Relaxed structures from a DFT study of the gas-phase abstraction Ru(cymene)(chd) + H → Ru(cyclo[C(C(CH3)2)CHCHC(CH3)CHCH])(chd) + H2; chd: 1,3-cyclohexadiene, cymene: p-cymene

They can include metastable forms and fragments. Learned potentials proposed many of the starting structures.

A free molecule (16 C, 21 H and 1 Ru atoms, doublet), relaxed in ωB97X-D3(BJ):
38
pbc="F F F"
Ru -0.34 -0.029 0.716
C -1.462 2.175 3.02
H -0.835 1.773 3.828
H -2.457 1.713 3.095
H -1.576 3.26 3.185
C -0.843 1.898 1.675
C 0.572 1.828 1.515
H 1.217 1.921 2.391
C 1.15 1.517 0.262
H 2.229 1.371 0.214
C 0.36 1.329 -0.929
C 0.941 0.935 -2.182
C 0.05 0.597 -3.341
H -0.637 1.423 -3.596
H -0.582 -0.285 -3.121
H 0.639 0.366 -4.241
C 2.418 0.688 -2.273
H 2.727 -0.16 -1.632
H 3.01 1.562 -1.949
H 2.718 0.449 -3.304
C -1.069 1.433 -0.74
H -1.733 1.222 -1.578
C -1.649 1.757 0.507
H -2.737 1.794 0.596
C -1.441 -1.692 1.427
H -2.385 -1.567 1.965
C -0.181 -1.625 2.094
H -0.108 -1.449 3.171
C 0.947 -1.655 1.202
H 1.918 -1.422 1.658
C 1.003 -2.679 0.075
H 1.287 -3.67 0.476
H 1.803 -2.39 -0.626
C -0.351 -2.741 -0.649
H -0.763 -3.767 -0.638
H -0.232 -2.469 -1.711
C -1.334 -1.772 -0.005
H -2.273 -1.638 -0.558
